Relaxed surfaces of NiMnCr2O6 (R3)

Miller indices refer to the conventional cell with roughly a = 5.0 Å, c = 13.5 Å. A slab's termination, or an adsorbate's site, needn't be the most stable one. Unless it was free, the lattice is the bulk crystal's, which may come from another functional.

A (0001) slab (6 Cr, 3 Mn, 3 Ni and 18 O atoms, net moment 21 μB), relaxed in r2SCAN+U with the first 10 atoms held:
30
Lattice="4.9787 0 0 -2.4894 4.3117 0 0 0 27.2304" pbc="T T F"
Ni 0 2.874 11.618
O 1.465 0.069 12.472
O 4.187 1.234 12.472
O 1.817 3.009 12.472
Cr 2.489 1.437 13.379
Cr 0 0 13.807
O 3.223 0.065 14.69
O 0.934 1.488 14.69
O 3.311 2.759 14.69
Mn 0 2.874 15.612
Ni 0 0 7.593
O 1.808 0.013 8.061
O 4.063 1.559 8.061
O 1.597 2.739 8.061
Cr 0 2.874 8.935
Cr 2.489 1.437 9.19
O 0.76 1.496 10.218
O -1.574 2.906 10.218
O 0.814 4.222 10.218
Mn 0 0 11.129
Ni 2.489 1.437 16.087
O -0.695 1.56 16.963
O 1.486 2.93 16.963
O -0.791 4.133 16.963
Cr 0 0 17.966
Cr 0 2.874 18.264
O 0.652 1.388 19.188
O -1.613 3.053 19.188
O 0.961 4.182 19.188
Mn 2.489 1.437 19.617

A (01-12) slab (6 Cr, 3 Mn, 3 Ni and 18 O atoms, net moment 21 μB), relaxed in r2SCAN+U with the first 10 atoms held:
30
Lattice="4.9787 0 0 0 5.3215 0 0 0 23.8045" pbc="T T F"
O 3.311 1.191 10.769
O 4.187 3.822 10.854
Mn 0 2.029 11.169
Cr 2.489 4.695 11.173
O 0.934 0.504 11.839
O 1.465 3.193 11.835
Ni 2.489 1.66 12.641
Cr 0 4.279 12.614
O 4.306 2.452 12.989
O 3.223 5.057 13.036
O 0.829 3.408 7.144
O 1.657 0.75 7.235
Mn 2.404 4.293 7.525
Cr 0.101 1.72 7.628
O 3.959 0.178 8.104
O 3.43 2.778 8.137
Cr 2.524 1.229 8.938
Ni 4.968 3.998 8.971
O 0.76 2.057 9.398
O 1.782 4.809 9.46
O 0.815 4.19 14.379
O 1.7 1.506 14.471
Cr 4.966 2.377 14.83
Mn 2.493 5.018 14.835
O 3.963 0.864 15.533
O 3.413 3.485 15.545
Cr 2.364 1.939 16.19
Ni 0.076 4.649 16.215
O 1.819 0.155 16.566
O 0.776 2.77 16.562

A (10-14) slab (8 Cr, 4 Mn, 4 Ni and 24 O atoms, net moment 28 μB), relaxed in r2SCAN+U with the first 18 atoms held:
40
Lattice="4.9787 0 0 0 7.2874 0 0 0 24.8505" pbc="T T F"
O 1.817 2.848 10.604
O 3.223 6.533 10.664
Mn 2.489 0.997 10.86
Cr 2.489 4.645 10.855
Ni 0 2.429 11.361
Cr 0 6.041 11.401
O 0.821 0.521 11.658
O 4.187 4.248 11.695
O 3.423 1.524 12.439
O 1.465 5.167 12.411
O 0.734 2.647 13.314
O 4.306 6.249 13.254
Cr 0 0.759 13.505
Mn 0 4.398 13.51
Ni 2.489 5.83 14.01
Cr 2.489 2.155 14.05
O 1.697 0.362 14.345
O 3.311 3.923 14.308
O 3.392 2.011 7.306
O 4.359 6.693 7.915
O 0.762 3.1 7.966
Cr 4.868 1.263 8.196
Mn 0.02 4.868 8.303
Cr 2.474 2.62 8.661
Ni 2.594 6.371 8.771
O 3.162 4.385 8.929
O 1.682 0.85 9.004
O 3.965 1.782 9.761
O 1.011 5.495 9.821
O 3.976 1.27 15.094
O 0.974 4.928 15.097
O 1.899 2.361 15.993
O 3.335 6.012 16.065
Mn 2.491 0.462 16.193
Cr 2.599 4.184 16.247
Ni 0.069 1.981 16.569
Cr 0.174 5.526 16.722
O 4.224 3.748 16.901
O 0.824 0.052 16.978
O 1.558 4.604 17.57

A (11-20) slab (10 Cr, 5 Mn, 5 Ni and 30 O atoms, net moment 35 μB), relaxed in r2SCAN+U with the first 16 atoms held:
50
Lattice="5.3215 0 0 0.6636 7.2571 0 0 0 26.1959" pbc="T T F"
O 5.057 6.584 11.388
O 1.191 4.317 11.475
O 2.833 1.758 11.588
O 0.2 1.754 12.119
O 3.822 4.402 12.351
O 2.452 6.537 12.471
Cr 1.702 1.093 13.143
Ni 3.989 2.561 13.143
Mn 2.029 4.718 13.143
Cr 4.279 6.162 13.143
O 2.064 2.956 13.877
O 3.52 0.688 13.965
O 0.504 5.387 14.077
O 3.193 5.383 14.608
O 0.83 0.774 14.841
O 4.781 2.909 14.96
O 0.259 1.784 7.263
O 3.683 4.416 7.393
O 2.382 6.609 7.535
Cr 1.47 1.067 8.148
Mn 1.965 4.704 8.13
Ni 4.02 2.621 8.163
Cr 4.148 6.108 8.243
O 2.047 2.878 8.834
O 3.494 0.717 8.895
O 5.756 5.382 9.076
O 3.21 5.427 9.721
O 0.829 0.76 9.859
O 4.764 2.904 9.983
Mn 4.32 1.092 10.623
Cr 1.283 2.531 10.646
Cr 4.698 4.742 10.675
Ni 1.644 6.18 10.66
Mn 4.391 1.101 15.621
Cr 1.285 2.565 15.607
Cr 4.714 4.718 15.65
Ni 1.708 6.175 15.673
O 1.175 4.326 16.355
O 5.08 6.589 16.387
O 2.854 1.797 16.538
O 0.237 1.779 17.116
O 3.891 4.452 17.449
O 2.542 6.517 17.585
Cr 1.856 1.167 18.057
Ni 4.013 2.563 18.098
Mn 2.023 4.692 18.149
Cr 4.502 6.262 18.143
O 3.602 0.664 18.81
O 2.153 2.929 18.833
O 5.766 5.47 18.973
